Relaxed crystal structures

CrNi3 (I4/mmm), relaxed in r2SCAN:
{"group": "I4/mmm", "cell": {"a": 3.495, "c": 7.153}, "sites": [["Cr", "2a", 0, 0, 0], ["Ni", "2b", 0, 0, 0.5], ["Ni", "4d", 0, 0.5, 0.25]]}

VCo3Ni4 (I4/mmm), relaxed in r2SCAN:
{"group": "I4/mmm", "cell": {"a": 4.892, "c": 7.251}, "sites": [["V", "2a", 0, 0, 0], ["Co", "2b", 0, 0, 0.5], ["Co", "4c", 0, 0.5, 0], ["Ni", "8f", 0.25, 0.25, 0.25]]}

Co5Ni6Al (Pmmm), relaxed in r2SCAN:
{"group": "Pmmm", "cell": {"a": 3.501, "b": 3.496, "c": 10.562}, "sites": [["Al", "1a", 0, 0, 0], ["Ni", "1f", 0.5, 0.5, 0], ["Ni", "2r", 0, 0.5, 0.1709], ["Ni", "2s", 0.5, 0, 0.1704], ["Co", "2q", 0, 0, 0.3342], ["Co", "2t", 0.5, 0.5, 0.3355], ["Co", "1g", 0, 0.5, 0.5], ["Ni", "1d", 0.5, 0, 0.5]]}

Co2Ni4N (Cmmm), relaxed in r2SCAN:
{"group": "Cmmm", "cell": {"a": 3.615, "b": 10.882, "c": 3.686}, "sites": [["Ni", "2a", 0, 0, 0], ["Ni", "2c", 0.5, 0, 0.5], ["Ni", "4j", 0, 0.1742, 0.5], ["Co", "4i", 0, 0.3234, 0], ["N", "2d", 0, 0, 0.5]]}

Co4Ni7PtH (P4/mmm), relaxed in r2SCAN:
{"group": "P4/mmm", "cell": {"a": 3.533, "c": 10.793}, "sites": [["Pt", "1a", 0, 0, 0], ["Ni", "1c", 0.5, 0.5, 0], ["Co", "4i", 0, 0.5, 0.1752], ["Ni", "2g", 0, 0, 0.3342], ["Ni", "2h", 0.5, 0.5, 0.3326], ["Ni", "2e", 0, 0.5, 0.5], ["H", "1d", 0.5, 0.5, 0.5]]}

Co4Ni7PdH (P4/mmm), relaxed in r2SCAN:
{"group": "P4/mmm", "cell": {"a": 3.519, "c": 10.824}, "sites": [["Pd", "1a", 0, 0, 0], ["Ni", "1c", 0.5, 0.5, 0], ["Co", "4i", 0, 0.5, 0.175], ["Ni", "2g", 0, 0, 0.3339], ["Ni", "2h", 0.5, 0.5, 0.3323], ["Ni", "2e", 0, 0.5, 0.5], ["H", "1d", 0.5, 0.5, 0.5]]}
